Relaxed structures: F-43m BP(111)B on 4H SiC(0001)A

4 cells of BP(111)B on 4 of SiC(0001)A, with [01-1] along [11-20]; the film is strained by −4.0% and −4.0% in the plane and +1.0% along its normal. The learned potential PET-MAD placed the film on the substrate, for up to three pairs of terminations. DFT then relaxed up to 6 Å on each side of the interface, with the rest of the substrate held and the rest of the film rigid, and the same atoms of each slab alone.

The interface (36 B, 40 C, 36 P and 40 Si atoms), relaxed in r2SCAN+rVV10:
152
Lattice="6.1479 0 0 -3.074 5.3243 0 0 0 61.44" pbc="T T F"
Si 3.072 1.773 6.864
C 1.629 0.942 7.791
C 4.512 0.941 7.789
C 3.071 3.441 7.786
C -0.004 3.549 7.925
Si 3.071 5.324 8.135
Si -1.455 2.71 8.484
Si 1.448 2.712 8.482
Si -0.003 5.225 8.484
C 3.073 5.324 10.19
C 3.073 0.009 10.362
C 1.545 2.656 10.361
C 4.6 2.656 10.361
Si -0.001 1.761 10.928
Si -1.55 4.443 10.928
Si 1.548 4.443 10.928
Si 3.073 1.773 10.961
C 0 1.775 12.831
C 3.074 1.775 12.831
C -1.537 4.437 12.831
C 1.537 4.437 12.831
Si 0 0 13.454
Si 3.074 0 13.454
Si -1.537 2.662 13.454
Si 1.537 2.662 13.454
C 0 0 15.339
C 3.074 0 15.339
C -1.537 2.662 15.339
C 1.537 2.662 15.339
Si 1.537 0.887 15.97
Si 4.611 0.887 15.97
Si 0 3.549 15.97
Si 3.074 3.549 15.97
C 1.537 0.887 17.862
C 4.611 0.887 17.862
C 0 3.549 17.862
C 3.074 3.549 17.862
Si 0 0 18.485
Si 3.074 0 18.485
Si -1.537 2.662 18.485
Si 1.537 2.662 18.485
C 0 0 20.371
C 3.074 0 20.371
C -1.537 2.662 20.371
C 1.537 2.662 20.371
Si 0 1.775 21.001
Si 3.074 1.775 21.001
Si -1.537 4.437 21.001
Si 1.537 4.437 21.001
C 0 1.775 22.893
C 3.074 1.775 22.893
C -1.537 4.437 22.893
C 1.537 4.437 22.893
Si 0 0 23.517
Si 3.074 0 23.517
Si -1.537 2.662 23.517
Si 1.537 2.662 23.517
C 0 0 25.402
C 3.074 0 25.402
C -1.537 2.662 25.402
C 1.537 2.662 25.402
Si 1.537 0.887 26.042
Si 4.611 0.885 26.026
Si 0.002 3.55 26.025
Si 3.072 3.55 26.026
C 4.611 0.885 27.914
C 0.001 3.55 27.914
C 3.072 3.55 27.914
C 1.537 0.887 27.951
Si -1.537 2.662 28.511
Si 1.537 2.677 28.555
Si 0.013 5.316 28.555
Si 3.06 5.316 28.555
C 4.61 2.661 30.407
C 1.537 2.758 30.451
C 0.084 5.275 30.451
C 2.99 5.276 30.451
B 1.537 4.436 30.947
Si 0.004 1.772 30.965
Si 3.069 1.771 30.965
Si -1.537 4.441 30.965
P 1.537 4.436 33.083
P 0 1.774 33.242
P 3.074 1.774 33.242
P -1.537 4.436 33.242
B 1.537 2.689 33.88
B 4.611 2.661 33.919
B 0.025 5.309 33.88
B 3.049 5.309 33.88
P 1.537 2.669 35.836
P 0.007 5.318 35.836
P 3.066 5.318 35.836
P 4.611 2.66 35.861
B 1.537 0.886 36.511
B 4.611 0.883 36.531
B 0.002 3.549 36.531
B 3.072 3.549 36.531
P 1.537 0.886 38.479
P 4.611 0.886 38.479
P 0 3.548 38.479
P 3.074 3.548 38.479
B 0 1.773 39.167
B 3.074 1.773 39.167
B -1.537 4.435 39.167
B 1.537 4.435 39.167
P 0 1.773 41.119
P 3.074 1.773 41.119
P -1.537 4.435 41.119
P 1.537 4.435 41.119
B 1.537 2.661 41.807
B 4.611 2.661 41.807
B 0 5.323 41.807
B 3.074 5.323 41.807
P 1.537 2.66 43.759
P 4.611 2.66 43.759
P 0 5.323 43.759
P 3.074 5.323 43.759
B 1.537 0.886 44.447
B 4.611 0.886 44.447
B 0 3.548 44.447
B 3.074 3.548 44.447
P 1.537 0.886 46.399
P 4.611 0.886 46.399
P 0 3.548 46.399
P 3.074 3.548 46.399
B 0 1.773 47.087
B 3.074 1.773 47.087
B -1.537 4.435 47.087
B 1.537 4.435 47.087
P 0 1.773 49.04
P 3.074 1.773 49.04
P -1.537 4.435 49.04
P 1.537 4.435 49.04
B 1.537 2.661 49.728
B 4.611 2.661 49.728
B 0 5.323 49.728
B 3.074 5.323 49.728
P 0.001 0.009 51.671
P 3.075 0.003 51.709
P -1.532 2.662 51.67
P 1.532 2.662 51.669
B 3.074 3.553 52.303
B 1.526 0.898 52.37
B 4.623 0.897 52.37
B 0 3.54 52.368
P 3.069 3.549 54.33
P 1.421 0.951 54.396
P 4.719 0.956 54.394
P -0.003 3.419 54.393
B 3.068 1.731 54.604
B -1.504 4.457 54.603
B 1.496 4.46 54.605

The strained slab of F-43m BP(111)B alone (36 B and 36 P atoms), relaxed in r2SCAN+rVV10:
72
Lattice="6.1479 0 0 -3.074 5.3243 0 0 0 35.84" pbc="T T F"
B -0.002 5.322 6.828
P -0.002 1.772 7.358
P 3.072 1.738 7.641
P -1.509 4.452 7.641
P 1.506 4.452 7.641
B -0.002 0.073 8.223
B -1.473 2.622 8.223
B 1.469 2.622 8.224
B -0.001 5.322 8.566
P 1.533 2.658 10.227
P 4.611 2.658 10.227
P 3.072 5.323 10.226
P -0.003 5.321 10.407
B 3.071 3.546 10.924
B 1.512 0.897 10.961
B 4.63 0.897 10.96
B -0.002 3.521 10.961
P 1.534 0.884 12.907
P 4.607 0.884 12.907
P -0.003 3.546 12.907
P 3.071 3.546 12.907
B -0.003 1.771 13.595
B 3.071 1.771 13.595
B -1.54 4.433 13.595
B 1.534 4.433 13.595
P -0.003 1.771 15.547
P 3.071 1.771 15.547
P -1.54 4.433 15.547
P 1.534 4.433 15.547
B 1.534 2.659 16.235
B 4.608 2.659 16.235
B -0.003 5.321 16.235
B 3.071 5.321 16.235
P 1.534 2.659 18.187
P 4.608 2.659 18.187
P -0.003 5.321 18.187
P 3.071 5.321 18.187
B 1.534 0.884 18.875
B 4.608 0.884 18.875
B -0.003 3.546 18.875
B 3.071 3.546 18.875
P 1.534 0.884 20.828
P 4.607 0.884 20.828
P -0.003 3.546 20.828
P 3.071 3.546 20.828
B -0.003 1.771 21.516
B 3.071 1.771 21.516
B -1.54 4.433 21.516
B 1.534 4.433 21.516
P -0.003 1.771 23.468
P 3.071 1.771 23.468
P -1.54 4.433 23.468
P 1.534 4.433 23.468
B 1.534 2.659 24.156
B 4.608 2.659 24.156
B -0.003 5.321 24.156
B 3.071 5.321 24.156
P -0.003 0.008 26.099
P 3.071 0.001 26.137
P -1.535 2.66 26.098
P 1.529 2.66 26.097
B 3.07 3.551 26.732
B 1.523 0.896 26.798
B 4.619 0.895 26.798
B -0.003 3.538 26.796
P 1.417 0.949 28.824
P 4.715 0.954 28.822
P -0.006 3.417 28.821
P 3.065 3.547 28.758
B 3.064 1.729 29.032
B -1.507 4.455 29.032
B 1.492 4.458 29.033

The interface (36 B, 40 C, 36 P and 40 Si atoms), relaxed in r2SCAN+rVV10:
152
Lattice="6.1479 0 0 -3.074 5.3243 0 0 0 61.44" pbc="T T F"
C 1.532 0.915 6.523
C 0.015 3.538 6.534
C 3.045 3.537 6.528
Si 1.531 2.664 6.954
Si -1.545 2.845 7.029
Si -2.903 5.225 7.038
Si -0.171 5.233 7.031
C 3.09 0.01 8.938
C 6.129 0.01 8.94
C 4.609 2.639 8.939
C 1.536 2.662 8.945
Si 0.011 1.781 9.546
Si 3.061 1.78 9.546
Si -1.537 4.435 9.548
Si 1.536 4.423 9.545
C 0 1.775 11.442
C 3.074 1.775 11.442
C -1.537 4.437 11.442
C 1.537 4.437 11.442
Si 0 0 12.065
Si 3.074 0 12.065
Si -1.537 2.662 12.065
Si 1.537 2.662 12.065
C 0 0 13.95
C 3.074 0 13.95
C -1.537 2.662 13.95
C 1.537 2.662 13.95
Si 1.537 0.887 14.581
Si 4.611 0.887 14.581
Si 0 3.549 14.581
Si 3.074 3.549 14.581
C 1.537 0.887 16.473
C 4.611 0.887 16.473
C 0 3.549 16.473
C 3.074 3.549 16.473
Si 0 0 17.096
Si 3.074 0 17.096
Si -1.537 2.662 17.096
Si 1.537 2.662 17.096
C 0 0 18.982
C 3.074 0 18.982
C -1.537 2.662 18.982
C 1.537 2.662 18.982
Si 0 1.775 19.612
Si 3.074 1.775 19.612
Si -1.537 4.437 19.612
Si 1.537 4.437 19.612
C 0 1.775 21.504
C 3.074 1.775 21.504
C -1.537 4.437 21.504
C 1.537 4.437 21.504
Si 0 0 22.128
Si 3.074 0 22.128
Si -1.537 2.662 22.128
Si 1.537 2.662 22.128
C 0 0 24.013
C 3.074 0 24.013
C -1.537 2.662 24.013
C 1.537 2.662 24.013
Si 1.537 0.887 24.644
Si 4.611 0.887 24.644
Si 0 3.549 24.644
Si 3.074 3.549 24.644
C 1.534 0.888 26.535
C 4.613 0.888 26.535
C 0 3.547 26.535
C 3.074 3.549 26.558
Si 3.074 0 27.131
Si 0 0.011 27.169
Si -1.527 2.656 27.169
Si 1.527 2.656 27.169
C 0 5.323 29.009
C 0 0.022 29.066
C -1.517 2.65 29.066
C 1.516 2.65 29.066
Si 3.073 1.771 29.616
Si -1.535 4.438 29.616
Si 1.534 4.438 29.616
Si -0.001 1.774 29.84
C 0 1.774 31.816
P 3.074 1.776 31.858
P -1.539 4.435 31.858
P 1.539 4.435 31.858
B 0 0.19 32.407
B -1.372 2.566 32.407
B 1.372 2.566 32.407
B 0 5.324 32.499
P 0 0.025 34.385
P 3.074 0 34.44
P -1.516 2.649 34.385
P 1.515 2.649 34.385
B 3.074 3.549 35.036
B 1.533 0.889 35.102
B 4.616 0.889 35.102
B 0 3.543 35.102
P 1.537 0.887 37.04
P 4.611 0.887 37.04
P 0 3.549 37.04
P 3.074 3.549 37.04
B 0 1.774 37.728
B 3.074 1.774 37.728
B -1.537 4.436 37.728
B 1.537 4.436 37.728
P 0 1.774 39.68
P 3.074 1.774 39.68
P -1.537 4.436 39.68
P 1.537 4.436 39.68
B 0 0 40.368
B 3.074 0 40.368
B -1.537 2.662 40.368
B 1.537 2.662 40.368
P 3.074 0 42.32
P 6.148 0 42.32
P 1.537 2.662 42.32
P 4.611 2.662 42.32
B 1.537 0.887 43.008
B 4.611 0.887 43.008
B 0 3.549 43.008
B 3.074 3.549 43.008
P 1.537 0.887 44.96
P 4.611 0.887 44.96
P 0 3.549 44.96
P 3.074 3.549 44.96
B 0 1.774 45.648
B 3.074 1.774 45.648
B -1.537 4.436 45.648
B 1.537 4.436 45.648
P 0 1.774 47.6
P 3.074 1.774 47.6
P -1.537 4.436 47.6
P 1.537 4.436 47.6
B 0 0 48.288
B 3.074 0 48.288
B -1.537 2.662 48.288
B 1.537 2.662 48.288
P 3.074 0.033 50.232
P 4.586 2.649 50.232
P 1.564 2.65 50.233
P 0.001 0.003 50.277
B 0.001 3.553 50.701
B 1.529 0.886 50.978
B 4.619 0.886 50.98
B 3.075 3.562 50.979
P -0.002 3.556 52.549
P 1.506 0.875 53.063
P 4.64 0.875 53.064
P 3.072 3.59 53.063
B 3.072 1.78 53.261
B -0.001 1.965 53.581
B -1.38 4.352 53.578
B 1.376 4.351 53.578
P -0.001 3.556 54.953

The strained slab of F-43m BP(111)B alone (36 B and 36 P atoms), relaxed in r2SCAN+rVV10:
72
Lattice="6.1479 0 0 -3.074 5.3243 0 0 0 38.4" pbc="T T F"
P 3.076 1.723 7.333
P -1.496 4.449 7.334
P 1.493 4.455 7.333
B 3.056 0.004 8.319
B 2.192 3.029 8.558
B 3.961 3.03 8.552
B 3.076 4.562 8.558
P -0.008 5.322 10.278
P 1.57 2.679 10.369
P 4.571 2.678 10.367
P 3.07 5.277 10.369
B 1.541 0.878 11.011
B 4.601 0.876 11.008
B -0.002 3.553 11.009
B 3.073 3.543 11.16
P 1.533 0.883 13.007
P 4.607 0.883 13.007
P -0.004 3.545 13.007
P 3.07 3.545 13.007
B -0.004 1.771 13.695
B 3.07 1.771 13.695
B -1.541 4.433 13.695
B 1.533 4.433 13.695
P -0.004 1.771 15.648
P 3.07 1.771 15.648
P -1.541 4.433 15.648
P 1.533 4.433 15.648
B 1.533 2.658 16.335
B 4.607 2.658 16.335
B -0.004 5.32 16.335
B 3.07 5.32 16.335
P 1.533 2.658 18.288
P 4.607 2.658 18.288
P -0.004 5.32 18.288
P 3.07 5.32 18.288
B 1.533 0.883 18.976
B 4.607 0.883 18.976
B -0.004 3.546 18.976
B 3.07 3.546 18.976
P 1.533 0.883 20.928
P 4.607 0.883 20.928
P -0.004 3.545 20.928
P 3.07 3.545 20.928
B -0.004 1.771 21.616
B 3.07 1.771 21.616
B -1.541 4.433 21.616
B 1.533 4.433 21.616
P -0.004 1.771 23.568
P 3.07 1.771 23.568
P -1.541 4.433 23.568
P 1.533 4.433 23.568
B 1.533 2.658 24.256
B 4.607 2.658 24.256
B -0.004 5.32 24.256
B 3.07 5.32 24.256
P 3.07 0.029 26.2
P 6.145 0 26.245
P 1.56 2.647 26.2
P 4.583 2.646 26.2
B -0.003 3.549 26.669
B 1.525 0.882 26.946
B 4.616 0.882 26.947
B 3.072 3.559 26.947
P -0.006 3.553 28.516
P 1.502 0.872 29.031
P 4.636 0.872 29.032
P 3.068 3.586 29.03
B 3.068 1.776 29.228
B -0.004 1.961 29.549
B -1.384 4.348 29.546
B 1.372 4.347 29.545
P -0.004 3.553 30.921

The interface (36 B, 40 C, 36 P and 40 Si atoms), relaxed in r2SCAN+rVV10:
152
Lattice="6.1479 0 0 -3.074 5.3243 0 0 0 61.44" pbc="T T F"
C 0.018 0.01 6.524
C 3.049 0.013 6.529
C 1.536 2.64 6.532
Si 4.608 0.702 7.033
Si 1.532 0.888 6.961
Si 0.149 3.639 7.03
Si 2.921 3.638 7.029
C 1.536 0.887 8.948
C 4.61 0.903 8.942
C -0.016 3.542 8.942
C 3.088 3.54 8.941
Si 0.014 0.008 9.526
Si 3.058 0.009 9.528
Si 1.536 2.645 9.527
Si 4.611 2.661 9.536
C 0 0 11.426
C 3.074 0 11.426
C -1.537 2.662 11.426
C 1.537 2.662 11.426
Si 0 1.775 12.057
Si 3.074 1.775 12.057
Si -1.537 4.437 12.057
Si 1.537 4.437 12.057
C 0 1.775 13.949
C 3.074 1.775 13.949
C -1.537 4.437 13.949
C 1.537 4.437 13.949
Si 0 0 14.572
Si 3.074 0 14.572
Si -1.537 2.662 14.572
Si 1.537 2.662 14.572
C 0 0 16.457
C 3.074 0 16.457
C -1.537 2.662 16.457
C 1.537 2.662 16.457
Si 1.537 0.887 17.088
Si 4.611 0.887 17.088
Si 0 3.549 17.088
Si 3.074 3.549 17.088
C 1.537 0.887 18.98
C 4.611 0.887 18.98
C 0 3.549 18.98
C 3.074 3.549 18.98
Si 0 0 19.603
Si 3.074 0 19.603
Si -1.537 2.662 19.603
Si 1.537 2.662 19.603
C 0 0 21.489
C 3.074 0 21.489
C -1.537 2.662 21.489
C 1.537 2.662 21.489
Si 0 1.775 22.12
Si 3.074 1.775 22.12
Si -1.537 4.437 22.12
Si 1.537 4.437 22.12
C 0 1.775 24.011
C 3.074 1.775 24.011
C -1.537 4.437 24.011
C 1.537 4.437 24.011
Si 0 0 24.635
Si 3.074 0 24.635
Si -1.537 2.662 24.635
Si 1.537 2.662 24.635
C -1.537 2.667 26.528
C 1.537 2.662 26.519
C -3.07 5.322 26.528
C -0.004 5.322 26.528
Si 4.611 0.887 27.128
Si 1.537 0.9 27.16
Si 0.011 3.543 27.16
Si 3.063 3.543 27.16
C 4.61 0.887 29.011
C 1.536 0.91 29.064
C 0.019 3.538 29.064
C 3.053 3.538 29.064
Si 3.076 0.001 29.613
Si 6.144 0.001 29.613
Si 4.61 2.659 29.613
Si 1.536 2.662 29.839
C 1.536 2.662 31.814
P -1.538 2.664 31.854
P -3.073 5.322 31.854
P -0.003 5.323 31.854
B 1.536 1.077 32.406
B 0.164 3.454 32.406
B 2.908 3.454 32.406
B 4.61 0.886 32.497
P 1.535 0.911 34.383
P 4.609 0.887 34.438
P 0.02 3.536 34.383
P 3.051 3.536 34.384
B -1.538 4.436 35.035
B 0.004 1.776 35.101
B 3.069 1.776 35.101
B 1.536 4.43 35.101
P -0.002 1.774 37.038
P 3.072 1.774 37.038
P -1.539 4.436 37.038
P 1.535 4.436 37.038
B 3.072 0 37.726
B 6.146 0 37.726
B 1.535 2.662 37.726
B 4.609 2.662 37.726
P 1.535 2.662 39.678
P 4.609 2.662 39.678
P -0.002 5.324 39.678
P 3.072 5.324 39.678
B 1.535 0.887 40.366
B 4.609 0.887 40.366
B -0.002 3.549 40.366
B 3.072 3.549 40.366
P 1.535 0.887 42.319
P 4.609 0.887 42.319
P -0.002 3.549 42.319
P 3.072 3.549 42.319
B -0.002 1.774 43.007
B 3.072 1.774 43.007
B -1.539 4.436 43.007
B 1.535 4.436 43.007
P -0.002 1.774 44.959
P 3.072 1.774 44.959
P -1.539 4.436 44.959
P 1.535 4.436 44.959
B 3.072 0 45.647
B 6.146 0 45.647
B 1.535 2.662 45.647
B 4.609 2.662 45.647
P 1.535 2.662 47.599
P 4.609 2.662 47.599
P -0.002 5.324 47.599
P 3.072 5.324 47.599
B 1.535 0.887 48.287
B 4.609 0.887 48.287
B -0.002 3.549 48.287
B 3.072 3.549 48.287
P 4.609 0.92 50.231
P -0.026 3.536 50.231
P 3.099 3.538 50.231
P 1.536 0.891 50.276
B 1.536 4.44 50.7
B 0.007 1.773 50.978
B 3.064 1.773 50.977
B -1.537 4.449 50.978
P 1.533 4.444 52.547
P 0.027 1.763 53.063
P 3.041 1.763 53.062
P -1.541 4.477 53.061
B 4.607 2.667 53.259
B 1.535 2.852 53.58
B 0.155 5.239 53.577
B 2.911 5.238 53.577
P 1.535 4.444 54.952
